Relaxed crystal structures

RhTeBr (C2/m), relaxed in r2SCAN+rVV10:
{"group": "C2/m", "cell": {"a": 13.424, "b": 3.728, "c": 6.8, "beta": 117.91}, "sites": [["Rh", "4i", 0.249, 0, 0.248], ["Te", "4i", 0.3617, 0, 0.028], ["Br", "4i", 0.1271, 0, 0.4603]]}

InTeBr (P21/c), relaxed in r2SCAN+rVV10:
{"group": "P2_1/c", "cell": {"a": 7.361, "b": 7.608, "c": 8.395, "beta": 117.55}, "sites": [["In", "4e", 0.9777, 0.2001, 0.1181], ["Te", "4e", 0.2208, 0.1295, 0.942], ["Br", "4e", 0.6832, 0.4006, 0.9172]]}

KAgTe (P4/nmm), relaxed in r2SCAN+rVV10:
{"group": "P4/nmm", "origin": 2, "cell": {"a": 4.76, "c": 7.873}, "sites": [["Ag", "2a", 0.75, 0.25, 0], ["Te", "2c", 0.25, 0.25, 0.2156], ["K", "2c", 0.25, 0.25, 0.6696]]}

CsAgTe (P63/mmc), relaxed in r2SCAN+rVV10:
{"group": "P6_3/mmc", "cell": {"a": 4.812, "c": 10.96}, "sites": [["Cs", "2a", 0, 0, 0], ["Ag", "2c", "1/3", "2/3", 0.25], ["Te", "2d", "1/3", "2/3", 0.75]]}

RbAgTe (P4/nmm), relaxed in r2SCAN+rVV10:
{"group": "P4/nmm", "origin": 2, "cell": {"a": 4.882, "c": 8.072}, "sites": [["Ag", "2a", 0.75, 0.25, 0], ["Te", "2c", 0.25, 0.25, 0.201], ["Rb", "2c", 0.25, 0.25, 0.6675]]}

CsAgTe (P-6m2), relaxed in r2SCAN+rVV10:
{"group": "P-6m2", "cell": {"a": 4.802, "c": 5.504}, "sites": [["Cs", "1a", 0, 0, 0], ["Ag", "1d", "1/3", "2/3", 0.5], ["Te", "1f", "2/3", "1/3", 0.5]]}

CsCuTe (P63/mmc), relaxed in r2SCAN+rVV10:
{"group": "P6_3/mmc", "cell": {"a": 4.455, "c": 11.453}, "sites": [["Cs", "2a", 0, 0, 0], ["Cu", "2c", "1/3", "2/3", 0.25], ["Te", "2d", "1/3", "2/3", 0.75]]}

RbAgTe (I41md), relaxed in r2SCAN+rVV10:
{"group": "I4_1md", "cell": {"a": 4.884, "c": 16.588}, "sites": [["Rb", "4a", 0, 0, 0], ["Ag", "4a", 0, 0, 0.5847], ["Te", "4a", 0, 0, 0.4167]]}

CsAgTe (P213), relaxed in r2SCAN+rVV10:
{"group": "P2_13", "cell": {"a": 7.62}, "sites": [["Cs", "4a", 0.1228, 0.1228, 0.1228], ["Ag", "4a", 0.394, 0.394, 0.394], ["Te", "4a", 0.8278, 0.8278, 0.8278]]}

RbAgTe (P213), relaxed in vdW-DF-cx:
{"group": "P2_13", "cell": {"a": 7.487}, "sites": [["Rb", "4a", 0.1122, 0.1122, 0.1122], ["Ag", "4a", 0.3953, 0.3953, 0.3953], ["Te", "4a", 0.8174, 0.8174, 0.8174]]}
